Relaxed structures from a DFT study of these cases:
- the reaction Zr* + F* + Hacac(g) → Zr(acac)* + HF(g) at a top Zr atom (originally bonded to already come out onto the surface, 6.4 Å from its site, and has 6 F) on fluorinated monoclinic ZrO2(-111), with 18.0 F per nm²
- the reaction Zr(acac)* + 3 F* → Zr vacancy + ZrF3(acac)(g) at a top Zr atom (originally bonded to already come out onto the surface, 6.4 Å from its site, and has 6 F) on fluorinated monoclinic ZrO2(-111), with 18.0 F per nm²
- the reaction Zr* + 4 F* → Zr vacancy + ZrF4(g) at a top Zr atom (originally bonded to already come out onto the surface, 6.4 Å from its site, and has 6 F) on fluorinated monoclinic ZrO2(-111), with 18.0 F per nm²
- the reaction Zr* + 4 F* + Hacac(g) → Zr vacancy + ZrF3(acac)(g) + HF(g) at a top Zr atom (originally bonded to already come out onto the surface, 6.4 Å from its site, and has 6 F) on fluorinated monoclinic ZrO2(-111), with 18.0 F per nm²
- the reaction Zr* + F* + Sn(acac)2(g) → Zr(acac)* + SnF(acac)(g) at a top Zr atom (originally bonded to already come out onto the surface, 6.4 Å from its site, and has 6 F) on fluorinated monoclinic ZrO2(-111), with 18.0 F per nm²
- the reaction Zr* + 4 F* + Sn(acac)2(g) → Zr vacancy + ZrF3(acac)(g) + SnF(acac)(g) at a top Zr atom (originally bonded to already come out onto the surface, 6.4 Å from its site, and has 6 F) on fluorinated monoclinic ZrO2(-111), with 18.0 F per nm²
- a top Zr atom (originally bonded to already come out onto the surface, 6.4 Å from its site, and has 6 F) carrying 1 acac (the surface has 1 F fewer) on fluorinated monoclinic ZrO2(-111), with 18.0 F per nm²

They can include metastable forms and reference structures, such as a clean host or a free molecule. Learned potentials proposed many of the starting structures, and made any amorphous part.

A slab (C5F47H7O50Zr36), relaxed in r2SCAN+rVV10 with the first 48 atoms held:
145
Lattice="11.9703 0 0 -4.9808 11.1149 0 0 0 30" pbc="T T F"
F 9.416 1.998 6.005
F 3.769 5.708 6.004
F -1.879 9.416 6
F 6.556 1.361 6.582
F 0.907 5.067 6.582
F 7.224 8.771 6.582
F 2.499 2.951 6.812
F 8.819 6.657 6.812
F 3.168 10.36 6.813
F -0.054 2.424 6.918
F 6.268 6.127 6.92
F 0.618 9.832 6.919
F 1.662 0.015 7.116
F 7.983 3.722 7.116
F 2.332 7.427 7.116
F 10.669 0.321 7.457
F 5.018 4.027 7.457
F -0.633 7.733 7.457
Zr 9.733 2.516 7.792
Zr 4.082 6.221 7.793
Zr -1.568 9.925 7.79
O 4.276 0.652 7.855
O -1.375 4.358 7.854
O 4.945 8.062 7.856
Zr 6.382 0.217 8.083
Zr 0.73 3.923 8.081
Zr 7.05 7.628 8.082
Zr 3.832 2.529 8.253
Zr -1.818 6.235 8.253
Zr 4.502 9.94 8.254
F 8.421 0.907 8.529
F 2.77 4.612 8.528
F -2.88 8.319 8.529
Zr 0.496 0.382 8.725
Zr 6.815 4.087 8.724
Zr 1.165 7.793 8.724
F 1.828 2.098 8.913
F 8.149 5.802 8.914
F 2.499 9.507 8.915
O 5.924 2.207 8.965
O 0.273 5.912 8.964
O 6.593 9.617 8.966
O -0.662 2.122 9.224
O 5.658 5.827 9.225
O 0.008 9.533 9.225
O 8.57 3.279 9.473
O 2.92 6.984 9.473
O -2.73 10.69 9.473
O 3.838 2.959 10.201
O -1.815 6.663 10.197
O 4.531 10.397 10.206
O 6.659 0.254 10.536
O 0.982 3.877 10.505
O 7.362 7.635 10.564
O 0.245 0.313 10.821
O 6.558 3.994 10.829
O 0.883 7.732 10.828
Zr 5.541 2.023 11.126
Zr -0.073 5.725 11.127
O 4.946 7.851 11.231
Zr 6.201 9.431 11.162
O 4.231 0.46 11.312
Zr -0.281 2.349 11.28
Zr 0.413 9.773 11.338
O -1.395 4.151 11.356
Zr 6.054 6.063 11.383
Zr 8.617 3.553 11.481
Zr 2.966 7.238 11.545
Zr -2.682 10.964 11.522
O 9.73 1.753 11.578
O 4.13 5.417 11.626
O -1.581 9.163 11.619
Zr 8.471 0.141 11.8
Zr 2.781 3.898 11.8
Zr -2.867 7.565 11.775
O 2.478 9.33 12.014
O 8.114 5.565 12.134
O 1.707 5.675 12.143
O 1.737 1.887 12.167
O 7.346 1.976 12.365
O -3.981 9.429 12.37
O 4.447 2.853 12.67
O -1.179 6.617 12.657
O 5.212 10.339 12.722
F -0.32 2.561 13.395
O 0.535 10.161 13.37
O 6.077 6.439 13.459
O 3.49 7.615 13.558
F 8.917 3.676 13.66
O 2.657 0.009 13.856
O -3.239 7.437 13.934
O 8.124 0.041 13.971
O 2.459 3.744 13.955
F 0.81 7.659 13.968
O 6.455 3.863 14.118
Zr 2.246 9.173 14.14
Zr 1.436 1.808 14.259
F 0.148 5.147 14.271
Zr 7.737 5.475 14.265
Zr 7.577 2.068 14.544
O 0.24 0.186 14.573
Zr 4.569 3.331 14.626
Zr -1.098 6.989 14.615
Zr -3.511 9.441 14.566
O 5.667 1.46 14.739
F 6.306 8.842 14.728
Zr 5.25 10.849 14.822
F 9.671 1.702 15.005
O -1.469 8.944 14.977
Zr -0.527 10.888 15.031
Zr 4.802 7.082 15.094
O 4.007 5.219 15.231
F -2.401 5.598 15.4
F 3.957 9.24 15.413
F 3.241 1.818 15.466
Zr 1.833 5.215 15.477
F 0.867 3.057 15.758
F 2.518 7.155 15.772
F 1.197 9.821 15.79
F 6.767 6.241 15.856
F 7.97 3.682 16.007
F 0.117 6.454 16.237
F -3.738 9.377 16.458
F 7.513 1.353 16.589
F 5.375 3.279 16.695
F 5.495 10.842 16.712
F -0.902 10.935 16.906
F 4.903 7.47 16.97
F 2.095 4.699 17.269
H -0.454 3.301 17.679
Zr 7.042 2.934 17.884
H 6.807 7.44 18.125
O 8.984 3.087 18.5
O 7.037 4.866 18.523
C -0.74 3.777 18.622
C 9.786 4.1 18.567
C 9.322 5.415 18.609
C 7.97 5.758 18.655
H -1.919 6.206 18.707
H -0.118 4.654 18.778
C 7.518 7.146 18.9
H 8.345 7.849 18.94
F 6.274 1.969 19.313
H -0.561 3.037 19.404
H 6.963 7.172 19.843

A slab (C5F47H7O50Zr36), relaxed in r2SCAN+rVV10 with the first 48 atoms held:
145
Lattice="11.9703 0 0 -4.9808 11.1149 0 0 0 30" pbc="T T F"
F 9.416 1.998 6.005
F 3.769 5.708 6.004
F -1.879 9.416 6
F 6.556 1.361 6.582
F 0.907 5.067 6.582
F 7.224 8.771 6.582
F 2.499 2.951 6.812
F 8.819 6.657 6.812
F 3.168 10.36 6.813
F -0.054 2.424 6.918
F 6.268 6.127 6.92
F 0.618 9.832 6.919
F 1.662 0.015 7.116
F 7.983 3.722 7.116
F 2.332 7.427 7.116
F 10.669 0.321 7.457
F 5.018 4.027 7.457
F -0.633 7.733 7.457
Zr 9.733 2.516 7.792
Zr 4.082 6.221 7.793
Zr -1.568 9.925 7.79
O 4.276 0.652 7.855
O -1.375 4.358 7.854
O 4.945 8.062 7.856
Zr 6.382 0.217 8.083
Zr 0.73 3.923 8.081
Zr 7.05 7.628 8.082
Zr 3.832 2.529 8.253
Zr -1.818 6.235 8.253
Zr 4.502 9.94 8.254
F 8.421 0.907 8.529
F 2.77 4.612 8.528
F -2.88 8.319 8.529
Zr 0.496 0.382 8.725
Zr 6.815 4.087 8.724
Zr 1.165 7.793 8.724
F 1.828 2.098 8.913
F 8.149 5.802 8.914
F 2.499 9.507 8.915
O 5.924 2.207 8.965
O 0.273 5.912 8.964
O 6.593 9.617 8.966
O -0.662 2.122 9.224
O 5.658 5.827 9.225
O 0.008 9.533 9.225
O 8.57 3.279 9.473
O 2.92 6.984 9.473
O -2.73 10.69 9.473
O 3.833 2.965 10.222
O -1.799 6.647 10.2
O 4.527 10.405 10.195
O 6.646 0.249 10.514
O 1.013 3.92 10.543
O 7.336 7.653 10.522
O 0.227 0.299 10.832
O 6.549 4.007 10.835
O 0.892 7.707 10.837
Zr 5.525 2.044 11.146
Zr -0.068 5.717 11.145
Zr 6.203 9.434 11.146
O 4.915 7.864 11.231
O 4.24 0.467 11.317
Zr -0.255 2.351 11.296
Zr 6.027 6.073 11.31
Zr 0.386 9.79 11.337
O -1.378 4.148 11.358
Zr 8.625 3.55 11.533
Zr 2.945 7.232 11.519
Zr -2.692 10.973 11.538
O 9.745 1.738 11.615
O 4.082 5.438 11.572
O -1.575 9.149 11.57
Zr -2.863 7.576 11.747
Zr 8.443 0.16 11.755
Zr 2.796 3.862 11.87
O 8.091 5.617 12.042
O 2.431 9.351 12.024
O 1.774 1.89 12.11
O 7.301 1.964 12.328
O 1.697 5.67 12.332
O -3.979 9.376 12.363
O -1.17 6.633 12.671
O 5.136 10.28 12.695
O 4.524 2.94 12.766
F -0.242 2.552 13.391
O 6.034 6.385 13.409
O 0.466 10.133 13.429
O 3.427 7.619 13.549
O 8.775 3.716 13.654
O -2.292 11.022 13.666
O -3.244 7.418 13.906
O 8.115 0.079 13.972
O 2.382 3.695 14.025
F 0.876 7.535 14.041
Zr 7.776 5.443 14.116
Zr 2.215 9.258 14.132
O 0.216 0.062 14.267
Zr 1.474 1.687 14.305
F -0.033 5.049 14.32
Zr 7.747 2.157 14.523
O 6.49 3.865 14.626
Zr -1.187 6.904 14.649
F 6.309 8.788 14.565
Zr -3.542 9.448 14.558
F 5.699 1.387 14.715
Zr 5.274 10.873 14.716
Zr 4.53 3.423 14.807
Zr 4.83 7.177 14.924
F 9.805 1.708 14.971
O 4.022 5.36 14.979
Zr 1.844 5.588 14.97
O -1.491 8.86 15.045
Zr -0.673 10.74 15.144
F 3.38 1.696 15.285
F 4.001 9.276 15.351
F 9.431 5.579 15.478
F 6.818 6.268 15.828
F 1.152 9.705 15.796
F 0.716 2.285 15.946
F 2.707 7.278 15.867
F -2.794 10.785 16.008
F 0.158 6.59 16.15
F 7.655 2.034 16.429
F 7.969 8.541 16.445
F 5.818 10.607 16.543
F 1.898 4.654 16.601
O 4.614 3.456 16.9
F 5.214 7.682 16.92
F 4.62 0.12 16.969
H 2.24 2.691 17.716
Zr 7.096 7.204 17.826
H 3.287 1.312 18.002
C 4.267 3.184 18.097
F 8.867 6.561 18.106
C 3.069 2.331 18.325
O 6.227 5.442 18.344
C 4.981 3.641 19.225
C 5.92 4.65 19.322
H 2.78 2.321 19.373
F 6.774 8.228 19.383
H 4.709 3.171 20.16
H 7.683 4.879 20.462
C 6.602 4.934 20.62
H 6.378 5.956 20.937
H 6.318 4.237 21.404

A slab (C5F47H7O50Zr36), relaxed in r2SCAN+rVV10 with the first 48 atoms held:
145
Lattice="11.9703 0 0 -4.9808 11.1149 0 0 0 30" pbc="T T F"
F 9.416 1.998 6.005
F 3.769 5.708 6.004
F -1.879 9.416 6
F 6.556 1.361 6.582
F 0.907 5.067 6.582
F 7.224 8.771 6.582
F 2.499 2.951 6.812
F 8.819 6.657 6.812
F 3.168 10.36 6.813
F -0.054 2.424 6.918
F 6.268 6.127 6.92
F 0.618 9.832 6.919
F 1.662 0.015 7.116
F 7.983 3.722 7.116
F 2.332 7.427 7.116
F 10.669 0.321 7.457
F 5.018 4.027 7.457
F -0.633 7.733 7.457
Zr 9.733 2.516 7.792
Zr 4.082 6.221 7.793
Zr -1.568 9.925 7.79
O 4.276 0.652 7.855
O -1.375 4.358 7.854
O 4.945 8.062 7.856
Zr 6.382 0.217 8.083
Zr 0.73 3.923 8.081
Zr 7.05 7.628 8.082
Zr 3.832 2.529 8.253
Zr -1.818 6.235 8.253
Zr 4.502 9.94 8.254
F 8.421 0.907 8.529
F 2.77 4.612 8.528
F -2.88 8.319 8.529
Zr 0.496 0.382 8.725
Zr 6.815 4.087 8.724
Zr 1.165 7.793 8.724
F 1.828 2.098 8.913
F 8.149 5.802 8.914
F 2.499 9.507 8.915
O 5.924 2.207 8.965
O 0.273 5.912 8.964
O 6.593 9.617 8.966
O -0.662 2.122 9.224
O 5.658 5.827 9.225
O 0.008 9.533 9.225
O 8.57 3.279 9.473
O 2.92 6.984 9.473
O -2.73 10.69 9.473
O 3.826 2.942 10.207
O -1.817 6.654 10.202
O 4.527 10.382 10.206
O 6.654 0.233 10.503
O 0.975 3.879 10.504
O 7.35 7.654 10.543
O 0.24 0.302 10.833
O 6.552 3.996 10.829
O 0.877 7.729 10.831
Zr 5.556 2.014 11.086
Zr -0.088 5.716 11.124
Zr 6.219 9.423 11.14
O 4.243 0.472 11.323
Zr -0.291 2.343 11.288
Zr 6.025 6.061 11.334
O 4.942 7.862 11.28
O -1.393 4.137 11.377
Zr 0.386 9.774 11.356
O 4.078 5.427 11.531
Zr 2.944 7.23 11.541
Zr -2.68 10.964 11.541
O 9.718 1.736 11.598
Zr 8.607 3.556 11.556
O -1.582 9.149 11.597
Zr 8.434 0.145 11.768
Zr 2.756 3.908 11.795
Zr -2.87 7.561 11.781
O 2.441 9.331 12.038
O 8.068 5.617 12.082
O 1.756 1.894 12.156
O 1.684 5.674 12.156
O 7.287 1.942 12.336
O -3.979 9.4 12.396
O 4.573 2.996 12.665
O -1.183 6.593 12.68
O 5.196 10.348 12.696
F -0.279 2.502 13.411
O 5.921 6.173 13.442
O 0.467 10.142 13.428
O 3.469 7.578 13.581
O 8.744 3.688 13.681
O -2.291 11.098 13.697
O 2.462 3.736 13.934
O -3.25 7.398 13.926
O 8.13 0.029 13.959
F 0.808 7.585 14.036
Zr 2.185 9.159 14.143
Zr 7.735 5.443 14.195
Zr 1.472 1.717 14.257
F 0.106 5.064 14.323
O 0.221 0.099 14.491
Zr 7.781 2.095 14.541
F 6.201 8.731 14.467
F 5.66 1.377 14.613
Zr 4.578 3.346 14.576
Zr -3.527 9.428 14.598
Zr -1.128 6.871 14.652
Zr 5.238 10.727 14.697
O 6.514 3.775 14.78
F 9.829 1.585 15.028
O -1.484 8.833 15.041
Zr 4.778 7.003 15.075
Zr -0.66 10.728 15.176
F 3.373 1.833 15.374
O 4.015 5.122 15.362
F 3.874 9.244 15.416
Zr 1.805 5.129 15.543
F 9.485 5.544 15.472
F 0.964 2.971 15.771
F 6.713 6.238 15.783
F 1.11 9.642 15.814
F 2.615 7.049 15.857
F -2.664 10.768 16.055
F 0.152 6.405 16.258
F 7.636 1.837 16.427
F 7.823 8.69 16.355
F 5.786 10.324 16.613
F 4.74 0.309 16.904
F 5.168 7.787 16.886
F 2.049 4.643 17.332
H 7.473 4.507 17.638
H 9.2 4.367 18.092
Zr 6.593 8.962 18.25
C 8.241 4.813 18.35
C 8.302 6.306 18.422
H -1.526 6.384 18.407
O 7.186 6.912 18.501
C -2.434 6.968 18.455
H -0.971 9.948 18.584
H -0.189 8.338 18.682
C -2.342 8.327 18.759
O -3.359 9.098 18.872
C -1.015 8.955 19.031
F 6.629 10.717 19.004
H 7.929 4.429 19.325
F 5.239 8.484 19.488
H -0.912 9.091 20.111
